Relaxed crystal structures

BaAl2Ti2O8 (C2/c), relaxed in r2SCAN:
{"group": "I2/c", "cell": {"a": 8.957, "b": 13.723, "c": 15.086, "beta": 115.28}, "sites": [["Ba", "8f", 0.2704, -0.0004, 0.065], ["Ti", "8f", 0.0053, 0.1762, 0.1136], ["Al", "8f", 0.004, 0.1757, 0.6107], ["Al", "8f", 0.6888, 0.1154, 0.1717], ["Ti", "8f", 0.6909, 0.1186, 0.6708], ["O", "8f", -0.0006, 0.1281, -0.0008], ["O", "8f", 0.5931, 0.0004, 0.1435], ["O", "8f", 0.8175, 0.1257, 0.1117], ["O", "8f", 0.8212, 0.127, 0.6071], ["O", "8f", 0.0188, 0.306, 0.1262], ["O", "8f", 0.0142, 0.3019, 0.6221], ["O", "8f", 0.1943, 0.1211, 0.201], ["O", "8f", 0.1895, 0.1259, 0.6977]]}
